Relaxed structures from a DFT study of interstitial C next to interstitial O in Si (Fd-3m)

They can include metastable forms and reference structures, such as a clean host or a free molecule. Learned potentials proposed many of the starting structures, and made any amorphous part.

A periodic cell (COSi256), relaxed in DD-r2SCAN (8.5% exact exchange):
258
Lattice="-10.8755 10.8755 10.8755 10.8755 -10.8755 10.8755 10.8755 10.8755 -10.8755" pbc="T T T"
Si 12.221 9.516 -6.83
Si 9.483 12.244 -6.833
Si 13.578 8.141 -5.489
Si 8.136 8.156 -5.455
Si 10.831 10.875 -5.5
Si 5.435 5.482 -5.376
Si 5.442 16.288 -5.385
Si 9.526 4.089 -4.056
Si 12.228 6.791 -4.112
Si 9.488 9.525 -4.119
Si 6.794 12.237 -4.08
Si 4.078 4.107 -4.033
Si 6.801 6.831 -4.042
Si 4.072 14.934 -4.047
Si 13.579 5.393 -2.783
Si 10.83 8.142 -2.783
Si 5.441 2.728 -2.697
Si 10.885 2.725 -2.703
Si 8.162 5.448 -2.703
Si 2.709 5.459 -2.694
Si 5.435 8.18 -2.699
Si 8.158 10.878 -2.724
Si 5.437 13.579 -2.702
Si 2.705 16.298 -2.699
Si 14.976 6.726 -1.475
Si 12.163 9.539 -1.475
Si 14.966 1.364 -1.352
Si 20.379 1.364 -1.352
Si 12.247 4.088 -1.356
Si 9.525 6.81 -1.356
Si 6.801 9.529 -1.352
Si 4.072 12.223 -1.353
Si 6.801 14.942 -1.352
Si 4.071 17.663 -1.35
Si 1.349 20.385 -1.35
Si 4.076 1.365 -1.348
Si 9.526 1.366 -1.347
Si 1.346 4.094 -1.347
Si 6.803 4.089 -1.347
Si 4.075 6.815 -1.345
Si 5.447 0.009 0.004
Si 10.888 0.003 0.004
Si 16.309 -0.001 0.005
Si 21.74 0.001 0
Si 2.712 2.73 0.002
Si 13.605 2.727 0.003
Si 8.19 2.753 0.006
Si 5.44 5.451 0.004
Si 10.953 5.516 0.002
Si 2.708 8.169 0.003
Si 8.165 8.168 0.003
Si 5.436 10.872 0.005
Si 2.707 13.581 0
Si 5.438 16.303 0
Si 2.708 19.022 0.004
Si 12.359 6.922 1.349
Si 14.954 -1.362 1.361
Si 1.349 1.366 1.352
Si 6.817 1.38 1.353
Si 12.245 1.367 1.36
Si 17.659 1.367 1.354
Si 4.075 4.09 1.356
Si 9.567 4.13 1.353
Si 14.959 4.091 1.361
Si 1.345 6.814 1.359
Si 6.804 6.808 1.36
Si 4.075 9.517 1.362
Si 9.528 9.522 1.361
Si 1.347 12.227 1.362
Si 6.804 12.222 1.354
Si 4.074 14.939 1.35
Si 1.338 17.652 1.351
Si 2.714 0.004 2.701
Si 8.168 0.006 2.706
Si 13.6 0.002 2.717
Si 19.009 -0.001 2.699
Si -0.013 2.73 2.706
Si 5.443 2.731 2.706
Si 10.892 2.737 2.712
Si 16.31 2.727 2.725
Si 2.712 5.453 2.707
Si 8.175 5.455 2.712
Si 13.625 5.471 2.723
Si -0.022 8.168 2.717
Si 5.44 8.163 2.717
Si 10.908 8.187 2.723
Si 2.71 10.867 2.718
Si 8.164 10.873 2.725
Si -0.005 13.586 2.73
Si 5.436 13.572 2.699
Si -2.728 16.309 2.73
Si 2.713 16.301 2.702
Si -0.013 19.027 2.702
Si -2.63 10.898 2.839
Si 6.805 14.922 4.042
Si 4.078 17.659 4.045
Si 14.953 -4.086 4.086
Si 6.804 -1.361 4.052
Si 12.243 -1.361 4.069
Si 17.656 -1.358 4.067
Si 4.076 1.367 4.052
Si 9.527 1.369 4.061
Si 14.949 1.366 4.082
Si -4.086 4.088 4.086
Si 1.351 4.093 4.058
Si 6.806 4.09 4.061
Si 12.245 4.103 4.071
Si -1.368 6.806 4.087
Si 4.076 6.806 4.069
Si 9.54 6.807 4.071
Si 1.352 9.516 4.086
Si 6.803 9.512 4.082
Si 4.079 12.219 4.067
Si 1.36 14.949 4.069
Si -1.365 17.674 4.069
Si 14.957 6.77 4.161
Si -4.016 9.521 4.164
Si 12.207 9.52 4.161
Si -1.291 12.247 4.17
Si -4.066 15.022 4.17
Si 8.17 -2.724 5.401
Si 13.591 -2.72 5.437
Si 5.435 -0.002 5.398
Si 10.885 0.004 5.417
Si 16.309 0.002 5.437
Si -2.723 2.723 5.435
Si 2.713 2.733 5.401
Si 8.162 2.725 5.416
Si 13.59 2.729 5.439
Si -0.003 5.441 5.435
Si 5.441 5.448 5.417
Si 10.878 5.441 5.443
Si 2.717 8.154 5.437
Si 8.166 8.153 5.439
Si 5.439 10.872 5.437
Si 2.718 13.575 5.421
Si -0.009 16.305 5.423
Si 5.437 16.27 5.375
Si -2.687 8.15 5.502
Si 13.591 8.154 5.484
Si -5.429 10.885 5.476
Si 0.044 10.873 5.499
Si 10.85 10.88 5.49
Si -2.707 13.607 5.475
Si 6.818 -4.143 6.698
Si 4.062 -1.375 6.724
Si 1.294 1.381 6.698
Si 9.518 -6.797 6.797
Si 12.229 -4.075 6.8
Si 9.528 -1.362 6.763
Si 14.95 -1.356 6.797
Si 6.794 1.357 6.752
Si 12.223 1.364 6.795
Si -1.36 4.081 6.797
Si 4.075 4.091 6.763
Si 9.51 4.073 6.794
Si -4.072 6.79 6.83
Si 1.362 6.792 6.8
Si 6.801 6.786 6.795
Si 12.226 6.789 6.822
Si -6.793 9.521 6.824
Si -1.332 9.516 6.842
Si 4.081 9.512 6.797
Si 9.496 9.511 6.829
Si -4.069 12.245 6.826
Si 1.392 12.239 6.833
Si 6.798 12.233 6.796
Si 4.087 14.926 6.757
Si 5.434 -2.81 7.997
Si 2.627 -0.003 7.997
Si 8.155 -5.433 8.146
Si 8.158 -0.003 8.096
Si 0.004 2.718 8.146
Si 5.434 2.721 8.096
Si 10.865 -8.149 8.174
Si 10.865 -2.713 8.153
Si 13.586 0.003 8.151
Si 10.846 2.702 8.165
Si -2.712 5.428 8.174
Si 2.724 5.427 8.153
Si 8.139 5.409 8.165
Si 0.021 8.148 8.182
Si 5.44 8.149 8.151
Si 10.859 8.143 8.177
Si -5.439 8.153 8.177
Si -8.161 10.875 8.177
Si -2.711 10.879 8.179
Si 2.742 10.873 8.176
Si 8.14 10.875 8.173
Si 5.44 13.596 8.151
Si 6.808 -1.478 9.315
Si 3.959 1.371 9.315
Si 6.796 -6.787 9.509
Si 9.491 -4.055 9.521
Si 12.224 -1.353 9.512
Si 9.473 1.339 9.526
Si -1.35 1.359 9.509
Si 6.776 4.036 9.526
Si 1.382 4.053 9.521
Si 12.211 4.059 9.525
Si -1.344 6.784 9.528
Si 4.084 6.787 9.512
Si 9.496 6.774 9.525
Si -4.073 9.514 9.528
Si 1.377 9.514 9.53
Si 6.785 9.511 9.523
Si 5.146 -0.291 10.393
Si 2.752 -2.685 10.61
Si 8.146 -8.147 10.877
Si 5.433 -5.427 10.869
Si 10.856 -5.418 10.876
Si 8.116 -2.683 10.872
Si 0.01 -0.004 10.869
Si 10.86 -0.002 10.875
Si 8.072 2.635 10.92
Si -2.71 2.709 10.877
Si 2.755 2.679 10.872
Si 0.019 5.419 10.876
Si 5.435 5.423 10.875
Si 10.838 5.401 10.889
Si 2.731 8.147 10.878
Si 8.143 8.146 10.876
Si -2.709 8.15 10.878
O 3.931 -1.506 11.103
C 5.59 0.153 12.029
Si 9.5 -6.78 12.234
Si 6.775 -4.051 12.238
Si 9.489 -1.333 12.246
Si 1.386 1.338 12.238
Si 9.466 4.029 12.244
Si -1.343 4.063 12.234
Si 4.104 4.052 12.246
Si -4.072 6.787 12.228
Si 1.375 6.783 12.234
Si 6.789 6.785 12.238
Si -6.798 9.516 12.227
Si -1.348 9.514 12.231
Si 9.501 9.513 12.226
Si 6.804 1.367 12.494
Si 4.439 -0.998 12.722
Si 8.14 -5.42 13.595
Si 0.017 2.703 13.595
Si -2.709 5.425 13.581
Si 2.73 5.417 13.593
Si 5.429 8.148 13.594
Si -5.434 8.152 13.577
Si 0.015 8.15 13.582
Si 5.493 -2.775 13.747
Si 2.662 0.056 13.747
Si 5.459 2.808 13.715
Si -1.346 6.789 14.933
Si -1.35 1.353 14.962
Si 4.083 1.422 15.04
Si 1.368 4.07 14.963
Si -2.716 2.715 16.31
Si 0.002 5.436 16.31
Si 2.712 2.751 16.377
Si 1.352 1.366 17.706

A periodic cell (COSi256, charge +1, net moment 1 μB), relaxed in r2SCAN:
258
Lattice="-10.8885 10.8885 10.8885 10.8885 -10.8885 10.8885 10.8885 10.8885 -10.8885" pbc="T T T"
Si 12.237 9.528 -6.836
Si 9.497 12.258 -6.838
Si 6.798 14.977 -6.798
Si 8.145 8.165 -5.463
Si 13.594 8.151 -5.491
Si 10.848 10.886 -5.502
Si 5.438 5.481 -5.394
Si 5.451 16.313 -5.4
Si 9.537 4.094 -4.063
Si 6.809 6.832 -4.055
Si 12.241 6.798 -4.117
Si 9.497 9.536 -4.123
Si 6.802 12.251 -4.084
Si 4.077 14.957 -4.058
Si 4.085 4.113 -4.037
Si 13.591 5.395 -2.788
Si 10.839 8.148 -2.788
Si 5.446 2.732 -2.697
Si 10.895 2.725 -2.709
Si 2.713 5.466 -2.696
Si 8.169 5.451 -2.709
Si 5.44 8.184 -2.707
Si 8.166 10.89 -2.727
Si 5.444 13.599 -2.71
Si 2.711 16.32 -2.705
Si 14.99 6.726 -1.474
Si 12.17 9.547 -1.474
Si 14.98 1.364 -1.357
Si 20.404 1.364 -1.353
Si 1.351 4.095 -1.35
Si 12.259 4.088 -1.359
Si 9.532 6.816 -1.359
Si 6.808 9.537 -1.357
Si 4.079 12.241 -1.357
Si 6.808 14.96 -1.353
Si 4.076 17.684 -1.35
Si 1.351 20.409 -1.35
Si 4.081 1.366 -1.347
Si 9.537 1.367 -1.347
Si 6.811 4.094 -1.347
Si 4.082 6.822 -1.347
Si 5.453 0.009 0.005
Si 10.899 0.002 0.005
Si 16.329 -0.001 0.002
Si 21.767 0.001 0.002
Si 2.716 2.732 0.004
Si 13.618 2.727 0.001
Si 19.044 2.729 0.002
Si 8.197 2.754 0.006
Si 16.325 5.447 -0.007
Si 5.446 5.456 0.005
Si 10.959 5.515 -0.003
Si 2.714 8.178 0.003
Si 8.17 8.174 0.001
Si 5.443 10.885 0.002
Si 10.891 10.881 -0.007
Si 2.714 13.6 -0.001
Si 8.172 13.6 0.002
Si 5.444 16.323 0.002
Si 2.712 19.046 0.004
Si 12.364 6.92 1.349
Si 14.971 -1.362 1.362
Si 1.351 1.367 1.355
Si 6.824 1.38 1.356
Si 12.258 1.367 1.362
Si 17.68 1.367 1.356
Si 4.081 4.094 1.359
Si 9.575 4.131 1.355
Si 14.975 4.089 1.362
Si 1.35 6.819 1.36
Si 6.811 6.814 1.362
Si 4.081 9.528 1.362
Si 9.533 9.531 1.362
Si 1.354 12.243 1.363
Si 6.81 12.236 1.356
Si 4.08 14.959 1.353
Si 1.342 17.676 1.354
Si 2.717 0.003 2.706
Si 8.177 0.007 2.71
Si 13.615 0.002 2.721
Si 19.034 -0.001 2.705
Si -0.012 2.731 2.711
Si 5.45 2.733 2.71
Si 10.903 2.74 2.716
Si 16.329 2.726 2.728
Si 2.717 5.458 2.712
Si 8.183 5.46 2.716
Si 13.637 5.473 2.72
Si -0.014 8.173 2.725
Si 5.446 8.171 2.721
Si 10.916 8.194 2.72
Si 2.716 10.88 2.721
Si 8.17 10.885 2.728
Si -0.001 13.605 2.726
Si 5.443 13.59 2.705
Si 2.717 16.322 2.706
Si -0.011 19.05 2.706
Si -2.638 10.885 2.848
Si 14.97 -4.086 4.09
Si 6.812 -1.363 4.058
Si 12.255 -1.362 4.076
Si 17.678 -1.359 4.072
Si 4.081 1.368 4.058
Si 9.537 1.371 4.068
Si 14.967 1.366 4.088
Si 1.353 4.097 4.063
Si 6.814 4.093 4.068
Si 12.258 4.106 4.076
Si -1.366 6.811 4.092
Si 4.082 6.812 4.076
Si 9.549 6.814 4.076
Si 1.358 9.527 4.09
Si 6.809 9.523 4.087
Si 4.084 12.234 4.072
Si 9.532 12.243 4.09
Si 6.813 14.942 4.05
Si 1.362 14.967 4.074
Si -1.366 17.695 4.074
Si 4.083 17.682 4.053
Si 14.969 6.782 4.154
Si -4.02 9.53 4.191
Si 12.226 9.525 4.154
Si -1.3 12.268 4.161
Si -4.066 15.033 4.161
Si 10.888 -5.444 5.443
Si 8.178 -2.726 5.408
Si 13.607 -2.721 5.445
Si 5.442 -0.002 5.406
Si 10.896 0.005 5.426
Si 16.328 0.002 5.444
Si -2.726 2.724 5.443
Si 2.717 2.735 5.408
Si 8.172 2.729 5.424
Si 13.607 2.732 5.445
Si -0.001 5.445 5.443
Si 10.891 5.447 5.448
Si 5.449 5.452 5.426
Si 2.722 8.164 5.445
Si 8.176 8.163 5.445
Si 5.446 10.885 5.444
Si 2.72 13.59 5.425
Si -0.009 16.324 5.428
Si 5.441 16.293 5.387
Si -2.682 8.15 5.518
Si 13.609 8.165 5.488
Si -5.436 10.897 5.496
Si 0.036 10.883 5.495
Si 10.868 10.896 5.488
Si -2.712 13.622 5.479
Si 6.829 -4.145 6.712
Si 4.068 -1.375 6.738
Si 1.299 1.385 6.712
Si 12.246 -4.081 6.807
Si 9.538 -1.366 6.774
Si 14.968 -1.358 6.805
Si 6.802 1.358 6.762
Si 12.239 1.366 6.803
Si -1.364 4.086 6.804
Si 4.077 4.094 6.774
Si 9.523 4.079 6.803
Si -4.079 6.796 6.841
Si 1.363 6.802 6.807
Si 6.809 6.796 6.803
Si 12.241 6.797 6.828
Si -6.804 9.529 6.838
Si 4.085 9.524 6.805
Si 9.513 9.522 6.83
Si 6.806 12.247 6.804
Si -4.071 12.262 6.84
Si 1.387 12.253 6.833
Si 4.091 14.942 6.765
Si -1.332 9.53 6.852
Si 5.436 -2.814 8.018
Si 2.629 -0.007 8.018
Si 8.17 0.002 8.112
Si 5.446 2.726 8.112
Si 10.877 -8.159 8.185
Si 8.165 -5.443 8.156
Si 10.881 -2.716 8.162
Si 13.604 0.004 8.161
Si 0.001 2.722 8.156
Si 10.864 2.709 8.172
Si -2.716 5.433 8.185
Si 2.727 5.438 8.162
Si 8.153 5.42 8.172
Si -5.444 8.161 8.19
Si 0.021 8.158 8.192
Si 5.447 8.16 8.161
Si 10.875 8.156 8.184
Si -8.172 10.889 8.19
Si -2.713 10.891 8.191
Si 2.739 10.885 8.181
Si 8.154 10.889 8.178
Si 5.445 13.61 8.161
Si 6.836 -1.493 9.338
Si 3.951 1.392 9.338
Si 6.804 -6.799 9.52
Si 9.513 -4.07 9.526
Si 12.242 -1.356 9.523
Si 9.494 1.34 9.536
Si -1.356 1.361 9.52
Si 1.373 4.07 9.526
Si 6.784 4.05 9.536
Si 12.23 4.066 9.535
Si -1.35 6.796 9.538
Si 4.087 6.799 9.523
Si 9.51 6.786 9.535
Si -4.079 9.526 9.541
Si 1.377 9.526 9.541
Si 6.796 9.524 9.531
Si 5.127 -0.316 10.365
Si 2.738 -2.705 10.618
Si 10.874 -5.43 10.891
Si 8.145 -2.704 10.89
Si 10.879 -0.002 10.888
Si 2.74 2.701 10.89
Si 8.096 2.653 10.918
Si 0.013 5.431 10.891
Si 5.442 5.436 10.888
Si 10.858 5.414 10.896
Si -2.713 8.161 10.892
Si 2.733 8.159 10.892
Si 8.155 8.159 10.887
O 3.933 -1.511 11.12
C 5.601 0.158 12.022
Si 9.514 -6.793 12.247
Si 6.79 -4.069 12.247
Si 1.374 1.347 12.247
Si -1.349 4.07 12.247
Si -4.078 6.796 12.243
Si 1.374 6.795 12.248
Si -6.806 9.527 12.243
Si -1.351 9.526 12.247
Si 9.514 9.525 12.242
Si 9.513 -1.341 12.259
Si 9.486 4.043 12.255
Si 4.103 4.069 12.259
Si 6.798 6.799 12.251
Si 6.831 1.387 12.503
Si 4.427 -1.016 12.751
Si 8.154 -5.434 13.616
Si 0.009 2.711 13.616
Si -2.714 5.433 13.6
Si 2.728 5.431 13.614
Si 8.16 5.444 13.614
Si -5.441 8.162 13.594
Si 0.013 8.162 13.601
Si 5.435 8.161 13.609
Si 5.44 2.807 13.736
Si 5.528 -2.782 13.77
Si 2.662 0.084 13.77
Si 1.366 4.078 14.981
Si -1.348 6.798 14.952
Si 4.086 1.425 15.08
Si -2.721 2.719 16.331
Si 2.705 2.762 16.406
Si 1.351 1.366 17.729
Si -1.359 4.081 17.693

A periodic cell (COSi256), relaxed in r2SCAN:
258
Lattice="-10.8885 10.8885 10.8885 10.8885 -10.8885 10.8885 10.8885 10.8885 -10.8885" pbc="T T T"
Si 12.235 9.528 -6.838
Si 9.495 12.258 -6.841
Si 8.146 8.166 -5.462
Si 13.595 8.151 -5.495
Si 10.844 10.888 -5.506
Si 5.441 5.488 -5.383
Si 5.448 16.308 -5.392
Si 9.537 4.094 -4.061
Si 12.243 6.799 -4.117
Si 9.499 9.536 -4.124
Si 6.803 12.252 -4.084
Si 4.077 14.952 -4.052
Si 4.083 4.112 -4.038
Si 6.808 6.839 -4.048
Si 13.595 5.399 -2.786
Si 10.843 8.152 -2.786
Si 5.447 2.731 -2.7
Si 10.898 2.728 -2.706
Si 2.713 5.466 -2.697
Si 8.172 5.454 -2.706
Si 5.441 8.19 -2.702
Si 8.167 10.891 -2.727
Si 5.443 13.595 -2.705
Si 2.708 16.317 -2.702
Si 14.994 6.734 -1.477
Si 12.177 9.55 -1.477
Si 14.984 1.366 -1.353
Si 20.403 1.366 -1.353
Si 12.262 4.092 -1.357
Si 9.536 6.818 -1.357
Si 6.81 9.54 -1.353
Si 4.077 12.237 -1.354
Si 6.809 14.96 -1.353
Si 4.076 17.684 -1.352
Si 1.35 20.41 -1.352
Si 4.081 1.367 -1.349
Si 9.538 1.368 -1.349
Si 1.347 4.099 -1.349
Si 6.811 4.094 -1.349
Si 4.08 6.823 -1.347
Si 5.453 0.009 0.004
Si 10.901 0.002 0.004
Si 16.329 -0.001 0.005
Si 21.766 0.001 0
Si 2.715 2.733 0.002
Si 13.621 2.731 0.003
Si 8.199 2.756 0.006
Si 5.446 5.457 0.004
Si 10.966 5.522 0.002
Si 2.712 8.179 0.003
Si 8.174 8.178 0.003
Si 5.443 10.885 0.005
Si 2.711 13.597 0
Si 5.444 16.322 0
Si 2.711 19.044 0.004
Si 14.972 -1.364 1.363
Si 1.35 1.368 1.354
Si 6.825 1.381 1.355
Si 12.26 1.368 1.361
Si 17.68 1.369 1.356
Si 4.08 4.095 1.357
Si 9.578 4.134 1.354
Si 14.976 4.096 1.363
Si 1.346 6.822 1.361
Si 6.812 6.816 1.361
Si 12.373 6.93 1.35
Si 4.079 9.528 1.363
Si 9.539 9.533 1.363
Si 1.348 12.242 1.364
Si 6.812 12.236 1.356
Si 4.079 14.957 1.352
Si 1.34 17.673 1.353
Si 2.717 0.004 2.705
Si 8.178 0.006 2.709
Si 13.616 0.002 2.72
Si 19.032 -0.001 2.703
Si -0.014 2.733 2.709
Si 5.45 2.734 2.709
Si 10.905 2.741 2.716
Si 16.33 2.73 2.728
Si 2.715 5.46 2.71
Si 8.184 5.461 2.716
Si 13.641 5.478 2.726
Si -0.022 8.178 2.721
Si 5.446 8.173 2.72
Si 10.921 8.197 2.726
Si 2.713 10.88 2.721
Si 8.174 10.886 2.728
Si -0.005 13.602 2.733
Si 5.443 13.588 2.703
Si -2.731 16.329 2.733
Si 2.716 16.321 2.705
Si -0.013 19.05 2.705
Si -2.633 10.91 2.842
Si 6.814 14.939 4.047
Si 14.971 -4.09 4.091
Si 6.812 -1.363 4.057
Si 12.257 -1.362 4.073
Si 17.677 -1.36 4.072
Si 4.081 1.369 4.057
Si 9.538 1.371 4.066
Si 14.967 1.367 4.087
Si -4.091 4.093 4.091
Si 1.352 4.098 4.063
Si 6.815 4.095 4.066
Si 12.259 4.107 4.076
Si -1.37 6.814 4.092
Si 4.081 6.814 4.073
Si 9.551 6.816 4.076
Si 1.353 9.527 4.091
Si 6.811 9.524 4.087
Si 4.083 12.234 4.072
Si 1.361 14.966 4.074
Si -1.367 17.695 4.074
Si 4.083 17.68 4.05
Si 14.974 6.778 4.165
Si -4.021 9.533 4.17
Si 12.222 9.531 4.165
Si -1.293 12.262 4.175
Si -4.071 15.04 4.175
Si 8.18 -2.728 5.408
Si 13.608 -2.723 5.444
Si 5.442 -0.002 5.404
Si 10.898 0.004 5.423
Si 16.328 0.002 5.444
Si -2.726 2.726 5.441
Si 2.716 2.736 5.408
Si 8.172 2.728 5.422
Si 13.606 2.732 5.446
Si -0.003 5.447 5.441
Si 10.891 5.447 5.449
Si 5.447 5.455 5.423
Si 2.72 8.164 5.444
Si 8.176 8.163 5.446
Si 5.446 10.885 5.444
Si 2.721 13.591 5.427
Si -0.009 16.325 5.429
Si 5.444 16.289 5.382
Si -2.69 8.16 5.509
Si 13.607 8.164 5.49
Si -5.436 10.898 5.483
Si 0.044 10.886 5.506
Si 10.863 10.893 5.497
Si -2.71 13.624 5.481
Si 6.826 -4.148 6.707
Si 4.067 -1.377 6.732
Si 1.296 1.382 6.707
Si 9.529 -6.806 6.805
Si 12.244 -4.08 6.808
Si 9.539 -1.364 6.771
Si 14.967 -1.358 6.805
Si 6.803 1.359 6.76
Si 12.238 1.366 6.803
Si -1.362 4.085 6.805
Si 4.08 4.096 6.771
Si 9.522 4.078 6.803
Si -4.077 6.798 6.838
Si 1.363 6.8 6.808
Si 6.809 6.794 6.803
Si 12.241 6.797 6.831
Si -6.802 9.532 6.833
Si 4.086 9.524 6.805
Si 9.507 9.522 6.837
Si 6.807 12.247 6.804
Si -4.074 12.26 6.835
Si 1.394 12.253 6.841
Si 4.091 14.944 6.765
Si -1.333 9.528 6.851
Si 5.44 -2.813 8.007
Si 2.631 -0.003 8.007
Si 8.168 -0.002 8.105
Si 5.441 2.725 8.105
Si 10.878 -8.159 8.183
Si 8.165 -5.439 8.155
Si 10.878 -2.716 8.163
Si 13.602 0.003 8.161
Si 0.004 2.721 8.155
Si 10.859 2.705 8.174
Si -2.715 5.435 8.183
Si 2.727 5.434 8.163
Si 8.149 5.415 8.174
Si -5.445 8.162 8.187
Si 0.021 8.158 8.191
Si 5.446 8.159 8.161
Si 10.872 8.153 8.187
Si -8.171 10.888 8.187
Si -2.714 10.892 8.188
Si 2.745 10.886 8.186
Si 8.15 10.888 8.183
Si 5.446 13.612 8.161
Si 6.818 -1.48 9.326
Si 3.964 1.375 9.325
Si 6.804 -6.796 9.52
Si 9.502 -4.06 9.532
Si 12.239 -1.355 9.523
Si 9.484 1.34 9.537
Si -1.352 1.36 9.52
Si 6.784 4.041 9.537
Si 1.384 4.059 9.532
Si 12.225 4.064 9.536
Si -1.346 6.792 9.54
Si 4.089 6.795 9.523
Si 9.507 6.782 9.536
Si -4.078 9.526 9.539
Si 1.378 9.525 9.541
Si 6.793 9.522 9.534
Si 5.153 -0.29 10.402
Si 2.752 -2.691 10.622
Si 8.156 -8.157 10.89
Si 5.439 -5.433 10.882
Si 10.869 -5.425 10.889
Si 8.126 -2.686 10.885
Si 0.01 -0.004 10.882
Si 10.873 -0.002 10.888
Si 8.083 2.639 10.932
Si -2.713 2.712 10.89
Si 2.757 2.683 10.885
Si 0.019 5.425 10.889
Si 5.442 5.429 10.888
Si 10.851 5.408 10.902
Si -2.712 8.16 10.891
Si 2.734 8.157 10.891
Si 8.152 8.155 10.889
O 3.935 -1.508 11.116
C 5.598 0.154 12.043
Si 9.511 -6.788 12.249
Si -1.345 4.067 12.249
Si -4.077 6.795 12.242
Si 1.377 6.791 12.249
Si -6.806 9.527 12.242
Si -1.35 9.525 12.246
Si 9.512 9.524 12.24
Si 6.783 -4.055 12.252
Si 9.5 -1.335 12.26
Si 1.388 1.34 12.252
Si 9.477 4.034 12.259
Si 4.109 4.057 12.26
Si 6.797 6.793 12.252
Si 6.814 1.37 12.509
Si 4.444 -0.999 12.74
Si 8.15 -5.426 13.611
Si 0.018 2.706 13.611
Si -2.712 5.431 13.597
Si 2.733 5.423 13.609
Si -5.441 8.162 13.593
Si 0.015 8.16 13.599
Si 5.435 8.158 13.61
Si 5.465 2.812 13.731
Si 5.5 -2.778 13.763
Si 2.665 0.057 13.763
Si -1.352 1.354 14.979
Si 1.369 4.075 14.98
Si -1.347 6.797 14.951
Si 4.088 1.424 15.059
Si -2.719 2.719 16.329
Si 0.002 5.442 16.33
Si 2.715 2.755 16.397
Si 1.353 1.368 17.727
